Relaxed crystal structures

RuP3 (Pnma), relaxed in r2SCAN:
{"group": "Pnma", "cell": {"a": 15.133, "b": 3.358, "c": 4.914}, "sites": [["Ru", "4c", 0.1512, 0.25, 0.3524], ["P", "4c", 0.2956, 0.25, 0.5289], ["P", "4c", 0.1194, 0.75, 0.6627], ["P", "4c", 0.0127, 0.25, 0.1481]]}

FeP3 (Pnma), relaxed in r2SCAN:
{"group": "Pnma", "cell": {"a": 14.615, "b": 3.245, "c": 4.757}, "sites": [["Fe", "4c", 0.153, 0.25, 0.3401], ["P", "4c", 0.2949, 0.25, 0.5279], ["P", "4c", 0.1196, 0.75, 0.6475], ["P", "4c", 0.0162, 0.25, 0.1525]]}

PaP3 (C2/m), relaxed in r2SCAN:
{"group": "C2/m", "cell": {"a": 20.303, "b": 3.879, "c": 3.919, "beta": 96.54}, "sites": [["Pa", "4i", 0.1662, 0.5, 0.2052], ["P", "4i", 0.1943, 0, 0.7148], ["P", "4i", 0.0624, 0.5, 0.6461], ["P", "4i", 0.0517, 0, -0.0733]]}

PaP3 (P63/mmc), relaxed in r2SCAN:
{"group": "P6_3/mmc", "cell": {"a": 5.57, "c": 5.494}, "sites": [["Pa", "2c", "1/3", "2/3", 0.25], ["P", "6h", 0.8077, 0.6154, 0.25]]}

ThP3 (P63/mmc), relaxed in r2SCAN:
{"group": "P6_3/mmc", "cell": {"a": 5.898, "c": 5.594}, "sites": [["Th", "2c", "1/3", "2/3", 0.25], ["P", "6h", 0.7963, 0.5926, 0.25]]}

LaP3 (C2/m), relaxed in r2SCAN:
{"group": "C2/m", "cell": {"a": 9.088, "b": 7.284, "c": 5.352, "beta": 112.33}, "sites": [["La", "4i", 0.1652, 0, 0.3461], ["P", "4i", 0.4924, 0, 0.2105], ["P", "8j", 0.1365, 0.2303, 0.8117]]}

MoP3 (Pnma), relaxed in r2SCAN:
{"group": "Pnma", "cell": {"a": 15.748, "b": 3.112, "c": 5.274}, "sites": [["Mo", "4c", 0.1477, 0.25, 0.349], ["P", "4c", 0.2956, 0.25, 0.525], ["P", "4c", 0.1186, 0.75, 0.6843], ["P", "4c", 0.0111, 0.25, 0.1463]]}
